Relaxed crystal structures

TlAs2O6 (P-31m), relaxed in r2SCAN:
{"group": "P-31m", "cell": {"a": 4.868, "c": 11.154}, "sites": [["Tl", "1a", 0, 0, 0], ["Tl", "1b", 0, 0, 0.5], ["As", "4h", "1/3", "2/3", 0.2201], ["O", "6k", 0.3749, 0, 0.1227], ["O", "6k", 0.3809, 0, 0.6935]]}

Tl3AsSe4 (I-43m), relaxed in r2SCAN:
{"group": "I-43m", "cell": {"a": 7.912}, "sites": [["Tl", "6b", 0, 0.5, 0.5], ["As", "2a", 0, 0, 0], ["Se", "8c", 0.1712, 0.1712, 0.1712]]}

Tl3AsSe4 (R3m), relaxed in r2SCAN:
{"group": "R3m", "cell": {"a": 9.858, "c": 8.536}, "sites": [["Tl", "9b", 0.1412, 0.8588, 0], ["As", "3a", 0, 0, 0.6004], ["Se", "3a", 0, 0, 0.3205], ["Se", "9b", 0.2041, 0.7959, 0.3534]]}

Tl3AsS4 (R3m), relaxed in r2SCAN:
{"group": "R3m", "cell": {"a": 9.468, "c": 8.399}, "sites": [["Tl", "9b", 0.1422, 0.8578, 0], ["As", "3a", 0, 0, 0.5936], ["S", "3a", 0, 0, 0.3291], ["S", "9b", 0.2081, 0.7919, 0.3438]]}

TlAsSe2 (P21), relaxed in r2SCAN:
{"group": "P2_1", "cell": {"a": 6.599, "b": 6.044, "c": 6.273, "beta": 103.41}, "sites": [["Tl", "2a", 0.4699, 0.475, 0.704], ["As", "2a", 0.0068, 0.0315, 0.7954], ["Se", "2a", 0.9944, 0.4465, 0.8221], ["Se", "2a", 0.3513, 0.974, 0.7804]]}

TlAsSe2 (P21), relaxed in r2SCAN:
{"group": "P2_1", "cell": {"a": 6.571, "b": 6.093, "c": 12.374, "beta": 104.6}, "sites": [["Tl", "2a", 0.0391, 0.07, 0.1484], ["Tl", "2a", 0.0542, 0.9442, 0.6535], ["As", "2a", 0.4876, 0.4719, 0.6012], ["As", "2a", 0.4977, 0.6429, 0.1039], ["Se", "2a", 0.1396, 0.4315, 0.608], ["Se", "2a", 0.1527, 0.581, 0.1113], ["Se", "2a", 0.4781, 0.3827, 0.4062], ["Se", "2a", 0.5102, 0.0564, 0.0911]]}

TlAsSe2 (P1), relaxed in r2SCAN:
{"group": "P1", "cell": {"a": 6.574, "b": 6.084, "c": 6.29, "alpha": 99.55, "beta": 104.56, "gamma": 92.23}, "sites": [["Tl", "1a", 0.4715, 0.448, 0.693], ["Tl", "1a", 0.5708, 1.0116, 0.2979], ["As", "1a", 0.0268, 0.9929, 0.7924], ["As", "1a", 1.0166, 0.5645, 0.2008], ["Se", "1a", 1.006, 0.4081, 0.81], ["Se", "1a", 0.0435, 0.976, 0.183], ["Se", "1a", 0.3722, 0.9482, 0.7742], ["Se", "1a", 0.6688, 0.5071, 0.2116]]}

TlAsSe2 (P21), relaxed in r2SCAN:
{"group": "P2_1", "cell": {"a": 8.183, "b": 4.63, "c": 6.394, "beta": 97.66}, "sites": [["Tl", "2a", 0.5701, 0.84, 0.2011], ["As", "2a", 0.0873, 0.0075, 0.2264], ["Se", "2a", 0.8617, 0.3617, 0.1273], ["Se", "2a", 0.3178, 0.3052, 0.3268]]}

TlAsSe2 (P21), relaxed in r2SCAN:
{"group": "P2_1", "cell": {"a": 6.602, "b": 12.031, "c": 6.384, "beta": 106.12}, "sites": [["Tl", "2a", 0.6172, 0.314, 0.6743], ["Tl", "2a", 0.7543, 0.0584, 0.2466], ["As", "2a", 0.9001, 0.8343, 0.7391], ["As", "2a", 0.7757, 0.5933, 0.0443], ["Se", "2a", 0.737, 0.3165, 0.21], ["Se", "2a", 0.7515, 0.5691, 0.6728], ["Se", "2a", 0.8612, 0.792, 0.1037], ["Se", "2a", 0.8629, 0.0379, 0.771]]}

TlAsSe2 (P1), relaxed in r2SCAN:
{"group": "P1", "cell": {"a": 6.631, "b": 12.077, "c": 6.4, "alpha": 89.04, "beta": 106.76, "gamma": 100.04}, "sites": [["Tl", "1a", 0.6172, 0.279, 0.6743], ["Tl", "1a", 0.3436, 0.8325, 0.3319], ["Tl", "1a", 0.7374, 0.0323, 0.2269], ["Tl", "1a", 0.2649, 0.5815, 0.7664], ["As", "1a", 0.8835, 0.818, 0.7361], ["As", "1a", 0.1191, 0.3372, 0.2674], ["As", "1a", 0.7786, 0.5586, 0.0378], ["As", "1a", 0.2136, 0.1049, 0.9469], ["Se", "1a", 0.7532, 0.2858, 0.225], ["Se", "1a", 0.2535, 0.8381, 0.8033], ["Se", "1a", 0.7683, 0.541, 0.6697], ["Se", "1a", 0.2328, 0.0752, 0.3163], ["Se", "1a", 0.83, 0.7648, 0.0946], ["Se", "1a", 0.1461, 0.2989, 0.8995], ["Se", "1a", 0.8432, 0.0181, 0.7589], ["Se", "1a", 0.1508, 0.5435, 0.2349]]}
